Relaxed surfaces of TaSrN2 (R-3m)

Miller indices refer to the conventional cell with roughly a = 3.2 Å, c = 17.3 Å. A slab's termination, or an adsorbate's site, needn't be the most stable one. Unless it was free, the lattice is the bulk crystal's, which may come from another functional.

A (10-14) slab (14 N, 7 Sr and 7 Ta atoms), relaxed in r2SCAN:
28
Lattice="3.2199 0 0 0 6.9458 0 0 0 29.8804" pbc="T T F"
Sr 1.61 1.878 7.641
N 0 4.077 7.799
N 0 6.862 7.985
Ta 1.61 5.416 8.129
N 1.61 5.463 10.068
Ta 0 0.103 10.291
N 1.61 1.484 10.284
Sr 0 3.379 10.27
N 0 0.003 12.443
Ta 1.61 1.471 12.555
Sr 1.61 4.961 12.571
N 0 2.951 12.8
N 1.61 1.536 14.778
Ta 0 2.985 14.94
Sr 0 6.458 14.94
N 1.61 4.435 15.102
N 0 3.019 17.081
Sr 1.61 1.01 17.309
Ta 1.61 4.499 17.325
N 0 5.968 17.438
Sr 0 2.592 19.61
N 1.61 4.487 19.596
Ta 0 5.867 19.59
N 1.61 0.508 19.813
Ta 1.61 0.554 21.751
N 0 6.055 21.896
N 0 1.894 22.082
Sr 1.61 4.092 22.239

A (10-11) slab (24 N, 12 Sr and 12 Ta atoms), relaxed in r2SCAN:
48
Lattice="6.1543 0 0 1.6847 6.2156 0 0 0 31.9251" pbc="T T F"
Sr 5.339 3.573 6.641
N 5.645 1.864 8.387
N 6.475 4.873 8.375
Ta 6.025 0.041 9.148
Ta 0.858 3.121 9.404
N 1.64 1.275 9.937
N 2.467 4.289 9.941
Sr 4.644 5.429 10.098
Sr 3.883 2.277 10.21
N 5.33 0.226 11.053
N 6.115 3.359 11.094
Ta 0.873 1.378 11.919
Ta 1.744 4.601 11.934
N 3.379 5.759 12.505
N 2.489 2.668 12.577
Sr 3.901 0.61 13.155
Sr 4.744 3.727 13.164
N 7.017 4.768 13.841
N 6.175 1.671 13.856
Ta 1.685 2.867 14.61
Ta 2.538 6.001 14.649
N 2.52 0.998 15.302
N 3.333 4.092 15.327
Sr 4.755 2.046 15.97
Sr 5.611 5.153 15.955
N 0.879 3.107 16.598
N 1.692 6.201 16.623
Ta 1.673 1.197 17.276
Ta 2.527 4.331 17.316
N 3.349 2.43 18.084
N 4.19 5.528 18.069
Sr 4.78 0.373 18.77
Sr 5.622 3.472 18.761
N 1.722 4.53 19.348
N 0.832 1.44 19.42
Ta 2.467 2.598 19.991
Ta 3.339 5.821 20.006
N 4.251 3.84 20.831
N 3.351 0.757 20.872
Sr 6.483 4.922 21.715
Sr 5.722 1.77 21.827
N 1.744 2.91 21.984
N 2.571 5.924 21.988
Ta 3.354 4.078 22.522
Ta 2.657 0.942 22.777
N 3.891 2.326 23.55
N 4.721 5.335 23.538
Sr 5.027 3.626 25.284

A (10-17) slab (28 N, 14 Sr and 14 Ta atoms), relaxed in r2SCAN:
56
Lattice="6.4398 0 0 -1.61 8.761 0 0 0 28.4714" pbc="T T F"
Sr -0.001 5.058 7.124
N 1.646 3.948 8.552
N 4.793 3.953 8.555
Ta 0.004 2.414 8.949
Ta 3.217 2.736 8.917
N 1.599 1.204 8.982
N 4.848 1.202 8.953
Sr 1.613 7.94 9.11
Sr 4.81 7.832 9.228
N 0.01 6.065 10.096
N 3.21 6.09 10.285
Ta 4.887 4.74 10.493
Ta 1.575 4.783 10.483
N -0.004 3.214 10.794
N 3.227 3.168 10.791
Sr 1.613 1.181 11.513
Sr 4.826 1.17 11.505
N 1.612 8.116 12.064
N 4.827 8.11 12.056
Ta 0.004 6.786 12.432
Ta 3.219 6.753 12.377
N 1.606 5.245 12.558
N 4.836 5.243 12.559
Sr 3.225 3.35 13.31
Sr -0.003 3.353 13.319
N 1.613 1.491 14.017
N 4.828 1.483 14.028
Ta 3.222 0.001 14.24
Ta 4.828 8.76 14.231
N 3.222 7.278 14.444
N -0.003 7.27 14.455
Sr 1.613 5.408 15.152
Sr 4.825 5.411 15.161
N 0.004 3.516 15.913
N 3.213 3.518 15.912
Ta 1.606 1.975 16.04
Ta 4.831 2.008 16.094
N -0.003 0.646 16.408
N 3.222 0.651 16.416
Sr -0.003 7.58 16.958
Sr 3.224 7.591 16.966
N 1.614 5.547 17.677
N 4.823 5.593 17.68
Ta 0.035 3.978 17.988
Ta 3.163 4.021 17.978
N 4.84 2.671 18.186
N 1.6 2.696 18.376
Sr 3.24 0.929 19.243
Sr -0.003 0.821 19.362
Ta 1.606 6.347 19.523
N 0.011 7.557 19.489
N 3.202 7.559 19.518
Ta 4.833 6.025 19.555
N -0.036 4.813 19.919
N 3.256 4.808 19.916
Sr 1.611 3.703 21.347

A (0001) slab (12 N, 6 Sr and 6 Ta atoms), relaxed in r2SCAN:
24
Lattice="3.2199 0 0 0 5.5771 0 0 0 33.0005" pbc="T T F"
Sr 0 0.072 7.834
N 1.61 4.686 9.47
N 0 1.83 9.607
Ta 0 3.702 10.56
Ta 1.61 0.977 10.668
N 1.61 2.804 11.774
N 0 5.555 11.769
Sr 0 1.862 13.578
Sr 1.61 4.644 13.571
N 1.61 0.93 15.358
N 0 3.721 15.36
Ta 0 0 16.5
Ta 1.61 2.789 16.5
N 0 1.856 17.64
N 1.61 4.647 17.642
Sr 1.61 0.933 19.429
Sr 0 3.715 19.423
N 0 0.022 21.232
N 1.61 2.773 21.227
Ta 1.61 4.6 22.333
Ta 0 1.875 22.441
N 0 3.747 23.393
N 1.61 0.891 23.531
Sr 0 5.505 25.167
